Relaxed structures from a DFT study of Mg on Al's site at the antiphase boundary on (112) in RuAl (Pm-3m)

They can include metastable forms and reference structures, such as a clean host or a free molecule. Learned potentials proposed many of the starting structures, and made any amorphous part.

A guest at one site (Al79MgRu80), relaxed in r2SCAN:
160
Lattice="8.4377 0 0 0 10.334 0 0 -1.3438 24.4593" pbc="T T T"
Al 2.109 1.098 0.573
Al 6.328 1.098 0.573
Ru 2.109 3.682 0.575
Ru 6.328 3.682 0.575
Al 2.109 6.265 0.572
Al 6.328 6.265 0.572
Ru 2.109 8.849 0.575
Ru 6.328 8.849 0.575
Ru 0 1.954 1.79
Ru 4.219 1.954 1.79
Al 0 4.538 1.787
Al 4.219 4.538 1.787
Ru 0 7.121 1.79
Ru 4.219 7.121 1.79
Al 0 9.705 1.787
Al 4.219 9.705 1.787
Ru 2.109 0.227 3.006
Ru 6.328 0.227 3.006
Al 2.109 2.81 3.006
Al 6.328 2.81 3.006
Ru 2.11 5.393 3.005
Ru 6.328 5.393 3.005
Al 2.11 7.978 3.005
Al 6.328 7.978 3.005
Al 0 1.087 4.221
Al 4.219 1.087 4.221
Ru 0 3.668 4.221
Ru 4.219 3.668 4.22
Al 0 6.253 4.22
Al 4.219 6.253 4.22
Ru 0 8.835 4.22
Ru 4.219 8.835 4.22
Ru 2.109 1.95 5.439
Ru 6.329 1.95 5.439
Al 2.11 4.532 5.439
Al 6.328 4.532 5.439
Ru 2.109 7.115 5.437
Ru 6.328 7.115 5.437
Al 2.109 9.701 5.437
Al 6.329 9.701 5.437
Ru 0 0.226 6.646
Ru 4.219 0.226 6.648
Ru 0 5.393 6.647
Ru 4.219 5.393 6.649
Al 0 2.804 6.666
Al 4.219 2.803 6.665
Al 0 7.971 6.661
Al 4.219 7.97 6.662
Al 2.112 1.066 7.884
Al 6.326 1.066 7.884
Ru 2.112 3.664 7.866
Ru 6.326 3.664 7.866
Al 2.109 6.23 7.882
Al 6.328 6.23 7.882
Ru 2.109 8.825 7.857
Ru 6.329 8.825 7.857
Al 4.219 9.681 9.045
Ru 0 1.94 9.091
Ru 4.219 1.933 9.116
Al 0 4.519 9.051
Al 4.219 4.515 9.051
Ru 0 7.091 9.106
Ru 4.219 7.091 9.111
Al 0 9.691 9.053
Al 2.102 2.705 10.241
Al 6.336 2.705 10.241
Al 2.114 7.871 10.224
Al 6.324 7.871 10.224
Ru 2.146 0.097 10.409
Ru 6.292 0.097 10.409
Ru 2.116 5.298 10.44
Ru 6.322 5.298 10.44
Al 0 6.205 11.44
Mg 0 1.021 11.51
Al 4.219 1.048 11.452
Al 4.219 6.213 11.451
Ru 0 8.751 11.537
Ru 4.219 3.639 11.555
Ru 0 3.676 11.567
Ru 4.219 8.799 11.555
Ru 2.112 4.11 12.842
Ru 6.326 4.11 12.842
Ru 2.099 9.297 12.82
Ru 6.338 9.297 12.82
Al 2.107 6.714 12.934
Al 6.331 6.714 12.934
Al 2.127 1.552 12.972
Al 6.311 1.552 12.972
Ru 4.219 7.62 13.949
Ru 0 2.477 13.984
Ru 4.219 2.457 13.967
Ru 0 7.625 13.956
Al 0 -0.132 14.173
Al 4.219 -0.136 14.153
Al 0 5.045 14.154
Al 4.219 5.035 14.153
Ru 2.112 0.657 15.285
Ru 6.326 0.657 15.285
Ru 2.11 5.827 15.269
Ru 6.328 5.827 15.269
Al 2.109 8.403 15.335
Al 6.328 8.403 15.335
Al 2.111 3.239 15.351
Al 6.326 3.239 15.351
Al 0 1.519 16.512
Al 4.219 1.518 16.51
Ru 0 4.097 16.533
Ru 4.219 4.091 16.528
Al 0 6.686 16.504
Al 4.219 6.684 16.503
Ru 0 9.255 16.528
Ru 4.219 9.253 16.522
Al 2.11 -0.221 17.729
Al 6.327 -0.221 17.729
Ru 2.109 2.358 17.745
Ru 6.328 2.358 17.745
Al 2.111 4.949 17.726
Al 6.327 4.949 17.726
Ru 2.11 7.524 17.739
Ru 6.328 7.524 17.739
Al 4.219 8.384 18.95
Ru 0 0.633 18.954
Ru 4.219 0.634 18.953
Al 0 3.217 18.953
Al 4.219 3.218 18.952
Ru 0 5.801 18.952
Ru 4.219 5.802 18.952
Al 0 8.383 18.952
Ru 2.11 -1.085 20.17
Ru 6.328 -1.085 20.17
Al 2.109 1.497 20.17
Al 6.328 1.497 20.17
Ru 2.109 4.083 20.17
Ru 6.328 4.083 20.17
Al 2.109 6.665 20.168
Al 6.328 6.665 20.168
Al 0 -0.227 21.385
Al 4.219 -0.226 21.384
Ru 0 2.357 21.385
Ru 4.219 2.358 21.384
Al 0 4.941 21.384
Al 4.219 4.941 21.384
Ru 0 7.524 21.384
Ru 4.219 7.524 21.384
Ru 2.109 0.63 22.6
Ru 6.328 0.63 22.6
Al 2.11 3.213 22.603
Al 6.328 3.213 22.603
Ru 2.109 5.797 22.599
Ru 6.328 5.797 22.599
Al 2.11 8.38 22.603
Al 6.328 8.38 22.603
Ru 0 -1.098 23.816
Ru 4.219 -1.098 23.815
Al 0 1.486 23.818
Al 4.219 1.486 23.818
Ru 0 4.069 23.815
Ru 4.219 4.069 23.815
Al 0 6.653 23.818
Al 4.219 6.653 23.817

A guest at one site (Al79MgRu80), relaxed in r2SCAN:
160
Lattice="8.4377 0 0 0 10.334 0 0 -1.3438 24.4593" pbc="T T T"
Al 2.109 1.1 0.572
Al 6.328 1.099 0.573
Ru 2.109 3.683 0.575
Ru 6.328 3.683 0.574
Al 2.109 6.267 0.572
Al 6.328 6.266 0.572
Ru 2.109 8.85 0.575
Ru 6.328 8.85 0.575
Ru 0 1.96 1.79
Ru 4.218 1.96 1.79
Al 0 4.544 1.786
Al 4.219 4.544 1.786
Ru 0 7.127 1.791
Ru 4.219 7.127 1.791
Al 0 9.711 1.788
Al 4.219 9.711 1.788
Ru 2.109 0.236 3.007
Ru 6.328 0.234 3.008
Al 2.109 2.819 3.008
Al 6.328 2.818 3.006
Ru 2.109 5.403 3.006
Ru 6.328 5.402 3.007
Al 2.109 7.986 3.007
Al 6.328 7.985 3.008
Al 0.001 1.099 4.221
Al 4.218 1.099 4.221
Ru 0 3.681 4.22
Ru 4.219 3.681 4.22
Al 0 6.265 4.223
Al 4.219 6.265 4.223
Ru 0 8.846 4.223
Ru 4.219 8.846 4.223
Ru 2.109 1.963 5.442
Ru 6.328 1.964 5.439
Al 6.328 4.549 5.44
Al 2.109 4.55 5.438
Ru 2.109 7.132 5.442
Ru 6.328 7.131 5.443
Al 2.109 9.715 5.44
Al 6.328 9.715 5.442
Ru 0.002 0.244 6.648
Ru 4.216 0.244 6.648
Al 4.224 2.826 6.658
Al 8.433 2.826 6.658
Ru 4.221 5.416 6.654
Ru 8.436 5.416 6.654
Al -0.001 7.991 6.668
Al 4.219 7.991 6.668
Ru 2.109 3.693 7.834
Al 2.109 1.092 7.905
Al 6.328 1.085 7.885
Ru 6.328 3.693 7.866
Al 2.109 6.258 7.895
Al 6.328 6.257 7.896
Ru 2.109 8.848 7.865
Ru 6.328 8.85 7.869
Ru 4.255 1.943 9.093
Ru 8.401 1.943 9.093
Al 0.011 4.538 9.063
Al 4.208 4.538 9.063
Ru 4.222 7.124 9.121
Ru 8.435 7.124 9.121
Al 0 9.708 9.052
Al 4.219 9.708 9.052
Al 6.328 2.745 10.246
Al 2.109 7.898 10.246
Al 6.328 7.909 10.248
Mg 2.109 2.731 10.282
Ru 2.109 0.099 10.45
Ru 6.328 0.153 10.454
Ru 6.328 5.328 10.454
Ru 2.109 5.362 10.472
Al 0.002 1.086 11.434
Al 4.217 1.086 11.434
Al 4.225 6.259 11.455
Al 8.432 6.259 11.455
Ru 4.236 3.685 11.572
Ru 8.421 3.685 11.572
Ru 4.221 8.839 11.558
Ru 8.436 8.839 11.558
Ru 2.109 4.086 12.847
Ru 6.328 4.081 12.848
Ru 2.109 9.242 12.844
Ru 6.328 9.244 12.841
Al 2.109 1.501 12.945
Al 6.328 1.499 12.936
Al 2.109 6.672 12.944
Al 6.328 6.67 12.948
Ru 4.221 2.429 13.946
Ru 8.435 2.429 13.946
Ru 4.22 7.595 13.946
Ru 8.436 7.595 13.946
Al 0 -0.154 14.143
Al 4.219 -0.154 14.143
Al 0.003 5.015 14.15
Al 4.216 5.015 14.15
Ru 2.109 0.628 15.269
Ru 6.328 0.627 15.268
Al 2.109 3.206 15.341
Al 6.328 3.205 15.341
Ru 2.109 5.8 15.278
Ru 6.328 5.795 15.274
Al 2.109 8.373 15.341
Al 6.328 8.373 15.34
Al -0.001 1.496 16.498
Al 4.219 1.496 16.498
Ru 0 4.068 16.523
Ru 4.219 4.068 16.523
Al 4.22 6.664 16.501
Al 8.437 6.664 16.501
Ru 0 9.235 16.521
Ru 4.219 9.235 16.521
Al 2.109 -0.241 17.723
Al 6.328 -0.241 17.722
Ru 2.109 2.335 17.738
Ru 6.328 2.336 17.738
Al 2.109 4.925 17.725
Al 6.328 4.926 17.724
Ru 2.109 7.504 17.741
Ru 6.328 7.504 17.74
Ru 0 0.618 18.947
Ru 4.219 0.618 18.947
Al 0 3.201 18.948
Al 4.219 3.201 18.948
Ru 0 5.785 18.948
Ru 4.219 5.785 18.948
Al 0 8.369 18.948
Al 4.219 8.369 18.948
Ru 2.109 -1.098 20.166
Ru 6.328 -1.098 20.166
Al 2.109 1.483 20.167
Al 6.328 1.483 20.166
Ru 2.109 4.069 20.167
Ru 6.328 4.069 20.167
Al 2.109 6.65 20.167
Al 6.328 6.65 20.167
Al 0 -0.236 21.381
Al 4.219 -0.236 21.381
Ru 0 2.347 21.382
Ru 4.219 2.347 21.382
Al 0 4.931 21.381
Al 4.219 4.931 21.381
Ru 0 7.515 21.382
Ru 4.219 7.515 21.382
Ru 2.109 0.623 22.598
Ru 6.328 0.623 22.598
Al 2.109 3.206 22.602
Al 6.328 3.206 22.601
Ru 2.109 5.79 22.598
Ru 6.328 5.79 22.598
Al 2.109 8.373 22.601
Al 6.328 8.373 22.601
Ru 0 -1.1 23.814
Ru 4.219 -1.1 23.814
Al 0 1.483 23.816
Al 4.219 1.483 23.816
Ru 0 4.067 23.813
Ru 4.219 4.067 23.813
Al 0 6.65 23.816
Al 4.219 6.65 23.816

A guest at one site (Al79MgRu80), relaxed in r2SCAN:
160
Lattice="8.4377 0 0 0 10.334 0 0 -1.3438 24.4593" pbc="T T T"
Al 2.11 1.1 0.572
Al 6.328 1.1 0.572
Ru 2.109 3.684 0.573
Ru 6.329 3.684 0.573
Al 2.11 6.268 0.57
Al 6.328 6.268 0.57
Ru 2.11 8.851 0.574
Ru 6.328 8.851 0.574
Ru 0 1.963 1.789
Ru 4.219 1.962 1.79
Al 0 4.546 1.786
Al 4.219 4.546 1.784
Ru 0 7.131 1.787
Ru 4.219 7.129 1.79
Al 0 9.714 1.786
Al 4.219 9.713 1.787
Ru 2.11 0.239 3.007
Ru 6.328 0.239 3.007
Al 2.109 2.822 3.005
Al 6.329 2.822 3.005
Ru 2.11 5.407 3.003
Ru 6.327 5.407 3.003
Al 2.11 7.989 3.008
Al 6.328 7.989 3.008
Al 0 1.104 4.219
Al 4.219 1.104 4.222
Ru 0 3.685 4.221
Ru 4.219 3.685 4.218
Al 0 6.275 4.212
Al 4.219 6.271 4.222
Ru 0 8.854 4.221
Ru 4.219 8.852 4.223
Ru 2.106 1.969 5.439
Ru 6.331 1.969 5.439
Al 2.115 4.557 5.431
Al 6.322 4.557 5.431
Ru 2.111 7.139 5.444
Ru 6.327 7.139 5.444
Al 2.109 9.722 5.441
Al 6.329 9.722 5.441
Ru 0 0.257 6.647
Ru 0 5.438 6.613
Ru 4.219 0.255 6.65
Al 0 2.842 6.677
Al 4.219 2.828 6.658
Ru 4.219 5.429 6.653
Al 0 8.009 6.666
Al 4.219 8.001 6.67
Ru 2.143 3.679 7.843
Ru 6.295 3.679 7.843
Al 2.114 1.092 7.894
Al 6.323 1.092 7.894
Al 2.099 6.259 7.905
Al 6.338 6.259 7.905
Ru 2.113 8.862 7.867
Ru 6.324 8.862 7.867
Ru 0 1.926 9.116
Ru 4.219 1.968 9.126
Mg 0 4.56 9.077
Al 4.219 4.561 9.063
Ru 4.219 7.139 9.122
Ru 0 7.188 9.127
Al 0 9.728 9.055
Al 4.219 9.727 9.057
Al 2.099 2.76 10.238
Al 6.339 2.76 10.238
Al 2.116 7.923 10.252
Al 6.321 7.923 10.252
Ru 2.113 0.168 10.459
Ru 6.325 0.168 10.459
Ru 2.141 5.35 10.486
Ru 6.296 5.35 10.486
Al 0 1.09 11.45
Al 0 6.258 11.443
Al 4.219 1.106 11.452
Al 4.219 6.283 11.466
Ru 0 3.665 11.6
Ru 4.219 3.684 11.564
Ru 0 8.855 11.56
Ru 4.219 8.863 11.558
Ru 2.109 9.232 12.842
Ru 6.329 9.232 12.842
Al 2.107 1.486 12.942
Al 6.33 1.486 12.942
Ru 2.114 4.059 12.852
Ru 6.323 4.059 12.852
Al 2.106 6.653 12.942
Al 6.332 6.653 12.942
Ru 4.219 2.413 13.941
Ru 0 7.583 13.939
Ru 4.219 7.583 13.939
Ru 0 2.412 13.957
Al 0 -0.166 14.145
Al 4.219 -0.166 14.144
Al 0 5.003 14.147
Al 4.219 5.001 14.148
Ru 2.109 0.614 15.271
Ru 6.328 0.614 15.271
Al 2.112 3.192 15.343
Al 6.326 3.192 15.343
Ru 2.11 5.782 15.271
Ru 6.328 5.782 15.271
Al 2.11 8.36 15.337
Al 6.328 8.36 15.337
Al 0 1.483 16.502
Al 4.219 1.486 16.497
Ru 0 4.056 16.522
Ru 4.219 4.058 16.523
Al 0 6.653 16.497
Al 4.219 6.654 16.497
Ru 0 9.222 16.521
Ru 4.219 9.224 16.521
Al 2.109 -0.251 17.722
Al 6.329 -0.251 17.722
Ru 2.11 2.326 17.739
Ru 6.328 2.326 17.739
Al 2.109 4.917 17.723
Al 6.329 4.917 17.723
Ru 2.109 7.494 17.737
Ru 6.328 7.494 17.737
Ru 0 0.61 18.948
Ru 4.219 0.61 18.946
Al 0 3.193 18.947
Al 4.219 3.193 18.948
Ru 0 5.778 18.946
Ru 4.219 5.778 18.946
Al 0 8.36 18.947
Al 4.219 8.36 18.947
Ru 2.11 -1.104 20.165
Ru 6.328 -1.104 20.165
Al 2.11 1.477 20.166
Al 6.328 1.477 20.166
Ru 2.109 4.063 20.166
Ru 6.328 4.063 20.166
Al 2.11 6.644 20.165
Al 6.328 6.644 20.165
Al 0 -0.241 21.38
Al 4.219 -0.241 21.38
Ru 0 2.343 21.381
Ru 4.219 2.343 21.381
Al 0 4.927 21.38
Al 4.219 4.926 21.379
Ru 0 7.51 21.38
Ru 4.219 7.51 21.381
Ru 2.109 0.62 22.597
Ru 6.328 0.62 22.597
Al 2.109 3.203 22.6
Al 6.328 3.203 22.6
Ru 2.11 5.787 22.596
Ru 6.328 5.787 22.596
Al 2.109 8.37 22.6
Al 6.328 8.37 22.6
Ru 0 -1.101 23.813
Ru 4.219 -1.101 23.813
Al 0 1.482 23.815
Al 4.219 1.482 23.815
Ru 0 4.066 23.812
Ru 4.219 4.066 23.812
Al 0 6.65 23.814
Al 4.219 6.649 23.815

A guest at one site (Al79MgRu80), relaxed in r2SCAN:
160
Lattice="8.4377 0 0 0 10.334 0 0 -1.3438 24.4593" pbc="T T T"
Al 2.115 1.091 0.57
Al 6.323 1.091 0.57
Ru 2.145 3.667 0.552
Ru 6.292 3.667 0.552
Al 2.098 6.256 0.579
Al 6.34 6.256 0.579
Ru 2.113 8.848 0.574
Ru 6.325 8.848 0.574
Ru 0 1.919 1.792
Ru 4.219 1.961 1.797
Mg 0 4.547 1.79
Al 4.219 4.547 1.789
Ru 4.219 7.133 1.79
Ru 0 7.175 1.795
Al 0 9.714 1.79
Al 4.219 9.714 1.79
Ru 2.113 0.244 3.014
Ru 6.325 0.244 3.014
Al 2.098 2.835 3.006
Al 6.34 2.835 3.006
Ru 2.146 5.425 3.036
Ru 6.292 5.425 3.036
Al 2.115 8.001 3.016
Al 6.323 8.001 3.016
Al 0 1.099 4.233
Al 4.219 1.109 4.23
Ru 4.219 3.685 4.23
Al 0 6.265 4.218
Al 4.219 6.284 4.241
Ru 0 8.854 4.233
Ru 4.219 8.861 4.231
Ru 0 3.673 4.275
Ru 2.111 1.975 5.449
Ru 6.326 1.975 5.449
Al 2.109 9.727 5.45
Al 6.329 9.727 5.45
Al 2.115 4.56 5.459
Al 6.323 4.56 5.459
Ru 2.106 7.145 5.453
Ru 6.332 7.145 5.453
Ru 0 0.257 6.662
Ru 4.219 0.259 6.66
Al 0 2.833 6.687
Al 4.219 2.837 6.676
Ru 0 5.428 6.662
Ru 4.219 5.428 6.665
Al 0 8.005 6.678
Al 4.219 8.004 6.674
Al 2.11 1.1 7.901
Al 6.328 1.1 7.901
Ru 2.11 3.695 7.881
Ru 6.327 3.695 7.881
Al 2.108 6.267 7.903
Al 6.329 6.267 7.903
Ru 2.11 8.863 7.877
Ru 6.328 8.863 7.877
Ru 0 1.971 9.13
Ru 4.219 1.971 9.128
Al 0 4.561 9.06
Al 4.219 4.561 9.062
Ru 0 7.139 9.129
Ru 4.219 7.139 9.127
Al 0 9.728 9.061
Al 4.219 9.728 9.061
Al 2.11 2.751 10.256
Al 6.328 2.751 10.256
Al 2.11 7.919 10.254
Al 6.328 7.919 10.254
Ru 2.11 0.171 10.46
Ru 6.328 0.171 10.46
Ru 2.109 5.338 10.46
Ru 6.328 5.338 10.46
Al 0 1.102 11.455
Al 4.219 1.102 11.454
Al 0 6.269 11.454
Al 4.219 6.27 11.453
Ru 0 3.691 11.555
Ru 4.219 3.691 11.555
Ru 0 8.858 11.555
Ru 4.219 8.858 11.555
Ru 2.109 4.06 12.838
Ru 6.328 4.06 12.838
Ru 2.109 9.227 12.838
Ru 6.328 9.227 12.838
Al 2.11 1.482 12.941
Al 6.328 1.482 12.941
Al 2.109 6.649 12.939
Al 6.328 6.649 12.939
Ru 0 2.413 13.934
Ru 4.219 2.413 13.934
Ru 0 7.58 13.933
Ru 4.219 7.58 13.933
Al 0 -0.168 14.139
Al 4.219 -0.168 14.139
Al 0 4.999 14.139
Al 4.219 4.999 14.138
Ru 2.11 0.612 15.266
Ru 6.328 0.612 15.266
Al 2.109 3.19 15.332
Al 6.328 3.19 15.332
Ru 2.11 5.779 15.264
Ru 6.328 5.779 15.264
Al 2.109 8.357 15.333
Al 6.328 8.357 15.333
Al 0 1.485 16.491
Al 4.219 1.484 16.491
Ru 0 4.055 16.515
Ru 4.219 4.055 16.514
Al 0 6.652 16.489
Al 4.219 6.651 16.491
Ru 0 9.223 16.515
Ru 4.219 9.222 16.516
Al 2.11 -0.252 17.717
Al 6.328 -0.252 17.717
Ru 2.109 2.325 17.731
Ru 6.329 2.325 17.731
Al 2.11 4.915 17.716
Al 6.328 4.915 17.716
Ru 2.11 7.492 17.732
Ru 6.328 7.492 17.732
Ru 0 0.61 18.94
Ru 4.219 0.609 18.941
Al 0 3.193 18.942
Al 4.219 3.192 18.939
Ru 0 5.778 18.937
Ru 4.219 5.777 18.941
Al 0 8.36 18.941
Al 4.219 8.358 18.942
Ru 2.11 -1.106 20.161
Ru 6.328 -1.106 20.161
Al 2.108 1.475 20.16
Al 6.329 1.475 20.16
Ru 2.11 4.062 20.158
Ru 6.327 4.062 20.158
Al 2.11 6.642 20.161
Al 6.328 6.642 20.161
Al 0 -0.242 21.373
Al 4.219 -0.242 21.377
Ru 0 2.34 21.375
Ru 4.219 2.34 21.372
Al 0 4.929 21.363
Al 4.219 4.925 21.375
Ru 0 7.511 21.375
Ru 4.219 7.508 21.377
Ru 2.106 0.616 22.591
Ru 6.332 0.616 22.591
Al 2.115 3.202 22.589
Al 6.323 3.202 22.589
Ru 2.111 5.786 22.595
Ru 6.327 5.786 22.595
Al 2.109 8.368 22.597
Al 6.329 8.368 22.597
Ru 0 -1.1 23.808
Ru 4.219 -1.106 23.81
Al 0 1.491 23.825
Al 4.219 1.473 23.803
Ru 0 4.081 23.766
Ru 4.219 4.069 23.81
Al 4.219 6.648 23.813
Al 0 6.657 23.81

A guest at one site (Al79MgRu80), relaxed in r2SCAN:
160
Lattice="8.4377 0 0 0 10.334 0 0 -1.3438 24.4593" pbc="T T T"
Mg 2.109 1.101 0.574
Al 6.328 1.101 0.574
Ru 2.109 3.729 0.578
Ru 6.328 3.687 0.573
Al 2.109 6.268 0.574
Al 6.328 6.268 0.574
Ru 2.109 8.807 0.575
Ru 6.328 8.849 0.58
Ru 4.255 1.981 1.818
Ru 8.402 1.981 1.818
Al 4.224 4.557 1.794
Al 8.432 4.557 1.794
Ru 4.222 7.134 1.796
Ru 8.434 7.134 1.796
Al 0.011 9.725 1.785
Al 4.207 9.725 1.785
Ru 6.328 0.238 3.014
Al 2.109 2.816 3.003
Al 6.328 2.834 3.026
Ru 2.109 5.407 3.017
Ru 6.328 5.414 3.015
Al 2.109 7.984 3.018
Al 6.328 7.993 3.015
Ru 2.109 0.227 3.058
Al 4.225 1.109 4.239
Al 8.432 1.109 4.239
Ru 0.004 3.692 4.233
Ru 4.215 3.692 4.233
Al 0.001 6.276 4.23
Al 4.218 6.276 4.23
Ru 4.221 8.856 4.229
Ru 8.436 8.856 4.229
Al 6.328 4.56 5.449
Ru 2.109 1.977 5.452
Ru 6.328 1.977 5.455
Al 2.109 4.56 5.453
Ru 2.109 7.14 5.452
Ru 6.328 7.142 5.45
Al 2.109 9.722 5.462
Al 6.328 9.727 5.451
Ru -0.001 0.258 6.664
Ru 4.22 0.258 6.664
Al 0.001 2.837 6.676
Al 4.218 2.837 6.676
Ru 0 5.427 6.66
Ru 4.219 5.427 6.66
Al 0 8.004 6.675
Al 4.219 8.004 6.675
Al 2.109 1.1 7.901
Al 6.328 1.099 7.903
Ru 2.109 3.695 7.878
Ru 6.328 3.696 7.876
Al 2.109 6.266 7.902
Al 6.328 6.267 7.901
Ru 2.109 8.861 7.88
Ru 6.328 8.862 7.877
Ru 0 1.971 9.128
Ru 4.219 1.971 9.128
Al -0.001 4.561 9.06
Al 4.219 4.561 9.06
Ru 0 7.138 9.127
Ru 4.219 7.138 9.127
Al 0 9.727 9.061
Al 4.219 9.727 9.061
Al 2.109 2.751 10.254
Al 6.328 2.752 10.254
Al 2.109 7.918 10.255
Al 6.328 7.919 10.254
Ru 2.109 0.171 10.459
Ru 6.328 0.171 10.459
Ru 2.109 5.338 10.459
Ru 6.328 5.338 10.459
Al 0 1.103 11.453
Al 4.219 1.103 11.453
Al 0 6.269 11.453
Al 4.219 6.269 11.453
Ru 0 3.691 11.554
Ru 4.219 3.691 11.554
Ru 0 8.858 11.554
Ru 4.219 8.858 11.554
Ru 2.109 4.06 12.837
Ru 6.328 4.06 12.837
Ru 2.109 9.227 12.838
Ru 6.328 9.226 12.837
Al 2.109 1.481 12.939
Al 6.328 1.481 12.938
Al 2.109 6.648 12.939
Al 6.328 6.648 12.939
Ru 0 2.413 13.932
Ru 4.219 2.413 13.932
Ru 0 7.579 13.933
Ru 4.219 7.579 13.933
Al 0 -0.168 14.138
Al 4.219 -0.168 14.138
Al 0 4.999 14.138
Al 4.219 4.999 14.138
Ru 2.109 0.612 15.264
Ru 6.328 0.612 15.264
Al 2.109 3.19 15.33
Al 6.328 3.19 15.332
Ru 2.109 5.779 15.264
Ru 6.328 5.779 15.265
Al 2.109 8.357 15.331
Al 6.328 8.357 15.332
Al 0 1.485 16.489
Al 4.219 1.485 16.489
Ru 0 4.055 16.515
Ru 4.219 4.055 16.515
Al 0 6.651 16.49
Al 4.219 6.651 16.49
Ru 0 9.222 16.514
Ru 4.219 9.222 16.514
Al 2.109 -0.252 17.716
Al 6.328 -0.253 17.715
Ru 2.109 2.327 17.727
Ru 6.328 2.325 17.731
Al 2.109 4.915 17.716
Al 6.328 4.914 17.716
Ru 2.109 7.492 17.73
Ru 6.328 7.491 17.732
Ru 4.22 0.609 18.937
Ru 8.437 0.609 18.937
Al 0 3.191 18.942
Al 4.219 3.191 18.942
Ru 0 5.775 18.941
Ru 4.219 5.775 18.941
Al 0.001 8.358 18.94
Al 4.218 8.358 18.94
Al 2.109 1.479 20.148
Ru 2.109 -1.107 20.159
Ru 6.328 -1.108 20.156
Al 6.328 1.475 20.16
Ru 2.109 4.063 20.159
Ru 6.328 4.061 20.161
Al 2.109 6.642 20.158
Al 6.328 6.642 20.161
Al 4.224 -0.242 21.367
Al 8.432 -0.242 21.367
Ru 4.22 2.342 21.378
Ru 8.436 2.342 21.378
Al 0.001 4.924 21.376
Al 4.218 4.924 21.376
Ru 0.004 7.505 21.374
Ru 4.215 7.505 21.374
Ru 2.109 0.634 22.55
Ru 6.328 0.623 22.594
Al 2.109 3.21 22.594
Al 6.328 3.201 22.597
Ru 2.109 5.788 22.592
Ru 6.328 5.781 22.593
Al 2.109 8.379 22.61
Al 6.328 8.36 22.586
Ru 4.255 -1.119 23.789
Ru 8.402 -1.119 23.789
Al 0.012 1.471 23.822
Al 4.207 1.471 23.822
Ru 4.222 4.063 23.812
Ru 8.434 4.063 23.812
Al 4.224 6.64 23.813
Al 8.432 6.64 23.813
